Relaxed structures: I41md TaP(001) on Pmn21 Ag3AsS4(110)

6 cells of TaP(001) on 1 of Ag3AsS4(110), with [010] along [001]; the film is strained by +4.5% and −1.2% in the plane and −1.1% along its normal. The learned potential PET-MAD placed the film on the substrate, for up to three pairs of terminations. DFT then relaxed up to 6 Å on each side of the interface, with the rest of the substrate held and the rest of the film rigid, and the same atoms of each slab alone.

The interface (30 Ag, 10 As, 30 P, 40 S and 30 Ta atoms), relaxed in r2SCAN+rVV10:
140
Lattice="6.5578 0 0 0 10.4021 0 0 0 51.84" pbc="T T F"
S 2.798 2.769 6.759
S 5.921 5.579 7.299
Ag 0.498 3.378 7.415
Ag 3.591 4.848 7.838
S 2.797 9.885 7.845
S 5.715 1.354 8.156
As 3.52 1.472 8.351
Ag 0.576 9.774 8.86
As 0.047 6.075 9.301
S 2.232 6.231 9.36
S 5.712 8.028 9.797
Ag 3.195 8.555 9.875
Ag 0.325 2.278 10.244
S 2.84 2.079 10.383
S 5.893 4.583 10.751
Ag 3.326 4.545 10.945
Ag 6.533 8.968 11.977
S 2.553 8.712 12.261
Ag 3.615 0.571 12.362
S 6.068 1.024 12.359
Ag 0.336 5.274 12.915
S 2.789 5.317 13.366
As 3.467 7.378 13.74
S 5.651 7.382 13.737
As 0.188 1.609 14.371
S 2.372 1.605 14.375
S 6.068 3.67 14.745
Ag 3.615 3.713 15.196
Ag 0.336 8.416 15.749
S 2.789 7.963 15.752
S 5.832 0.275 15.85
Ag 3.254 0.018 16.134
Ag 6.533 4.303 17.151
S 2.553 4.047 17.435
Ag 3.615 6.307 17.536
S 6.068 6.761 17.533
Ag 0.336 0.608 18.088
S 2.789 0.652 18.54
As 3.467 2.713 18.914
S 5.651 2.716 18.91
As 0.188 7.345 19.544
S 2.372 7.342 19.548
S 6.068 9.406 19.918
Ag 3.615 9.45 20.37
S 2.789 3.297 20.925
Ag 0.336 3.75 20.922
S 5.832 6.011 21.023
Ag 3.254 5.755 21.307
Ag 6.533 10.039 22.324
S 2.553 9.783 22.608
Ag 3.615 1.642 22.709
S 6.068 2.095 22.706
Ag 0.336 6.345 23.262
S 2.789 6.388 23.713
As 3.467 8.449 24.087
S 5.651 8.453 24.083
As 0.188 2.679 24.718
S 2.372 2.676 24.721
S 6.068 4.74 25.092
Ag 3.615 4.784 25.543
S 2.789 9.033 26.099
Ag 0.336 9.487 26.096
S 5.832 1.345 26.197
Ag 3.326 1.005 26.252
Ag 0.077 6.219 27.098
Ag 4.104 7.386 27.763
S 2.607 5.426 27.874
Ag 0.673 2.188 28.172
S 6.258 8.388 28.332
S 3.062 1.893 28.599
S 5.793 4.201 28.622
As 3.688 3.97 29.306
Ag 1.672 7.315 29.485
Ag 6.146 5.386 30.814
Ag 2.541 1.273 30.916
As 5.696 9.813 31.104
S 2.365 9.081 31.207
S 5.857 1.766 31.31
S 4.262 6.831 31.271
S 1.49 4.069 31.445
Ta 4.227 8.822 33.044
Ta 0.933 8.914 33.086
Ta 4.267 1.815 33.177
Ta 0.982 1.937 33.17
Ta 4.244 5.479 33.221
Ta 0.967 5.334 33.324
P 2.597 0.158 34.063
P 5.9 0.156 34.103
P 2.701 3.615 34.102
P 5.834 3.632 34.09
P 2.551 7.133 34.065
P 5.91 7.171 34.064
Ta 0.974 0.177 35.993
Ta 4.245 0.179 35.99
Ta 0.972 3.643 35.97
Ta 4.264 3.628 36.017
Ta 0.967 7.134 35.993
Ta 4.241 7.121 35.965
P 2.608 1.907 36.917
P 5.901 1.906 36.916
P 2.609 5.381 36.908
P 5.891 5.393 36.905
P 2.615 8.851 36.912
P 5.878 8.853 36.913
Ta 2.605 0.181 38.774
Ta 5.884 0.181 38.774
Ta 2.605 3.648 38.774
Ta 5.884 3.648 38.774
Ta 2.605 7.115 38.774
Ta 5.884 7.115 38.774
P 0.967 1.914 39.703
P 4.246 1.914 39.703
P 0.967 5.381 39.703
P 4.246 5.381 39.703
P 0.967 8.848 39.703
P 4.246 8.848 39.703
Ta 2.607 1.904 41.592
Ta 5.886 1.904 41.592
Ta 2.607 5.371 41.592
Ta 5.886 5.371 41.592
Ta 2.607 8.838 41.592
Ta 5.886 8.838 41.592
P 0.97 0.169 42.516
P 4.249 0.169 42.516
P 0.97 3.636 42.516
P 4.249 3.636 42.516
P 0.97 7.103 42.516
P 4.249 7.103 42.516
Ta 0.973 1.9 44.429
Ta 4.252 1.9 44.429
Ta 0.973 5.367 44.429
Ta 4.252 5.367 44.429
Ta 0.973 8.835 44.429
Ta 4.252 8.835 44.429
P 2.609 0.165 45.322
P 5.888 0.165 45.322
P 2.609 3.633 45.322
P 5.888 3.633 45.322
P 2.609 7.1 45.322
P 5.888 7.1 45.322

The strained slab of I41md TaP(001) alone (30 P and 30 Ta atoms), relaxed in r2SCAN+rVV10:
60
Lattice="6.5578 0 0 0 10.4021 0 0 0 25.6" pbc="T T F"
Ta 1.53 1.644 6.718
Ta 4.809 1.643 6.717
Ta 1.53 5.107 6.722
Ta 4.809 5.108 6.722
Ta 1.53 8.581 6.722
Ta 4.809 8.58 6.723
P 3.17 3.375 7.468
P 6.448 3.375 7.468
P 3.169 6.844 7.463
P 6.449 6.844 7.463
P 3.169 10.314 7.467
P 6.448 10.314 7.467
Ta 1.53 3.377 9.392
Ta 4.809 3.377 9.392
Ta 1.53 6.844 9.39
Ta 4.809 6.844 9.39
Ta 1.53 10.312 9.392
Ta 4.809 10.312 9.392
P 3.169 1.643 10.324
P 6.448 1.643 10.324
P 3.169 5.111 10.323
P 6.448 5.111 10.323
P 3.169 8.578 10.323
P 6.448 8.578 10.323
Ta 3.169 3.377 12.184
Ta 6.448 3.377 12.184
Ta 3.169 6.845 12.184
Ta 6.448 6.845 12.184
Ta 3.169 10.312 12.184
Ta 6.448 10.312 12.184
P 1.531 1.643 13.113
P 4.81 1.643 13.113
P 1.531 5.111 13.113
P 4.81 5.111 13.113
P 1.531 8.578 13.113
P 4.81 8.578 13.113
Ta 3.171 1.633 15.002
Ta 6.45 1.633 15.002
Ta 3.171 5.1 15.002
Ta 6.45 5.1 15.002
Ta 3.171 8.568 15.002
Ta 6.45 8.568 15.002
P 1.534 3.365 15.926
P 4.812 3.365 15.926
P 1.534 6.833 15.926
P 4.812 6.833 15.926
P 1.534 10.3 15.926
P 4.812 10.3 15.926
Ta 1.537 1.629 17.839
Ta 4.816 1.629 17.839
Ta 1.537 5.097 17.839
Ta 4.816 5.097 17.839
Ta 1.537 8.564 17.839
Ta 4.816 8.564 17.839
P 3.173 3.362 18.732
P 6.452 3.362 18.732
P 3.173 6.829 18.732
P 6.452 6.829 18.732
P 3.173 10.297 18.732
P 6.452 10.297 18.732
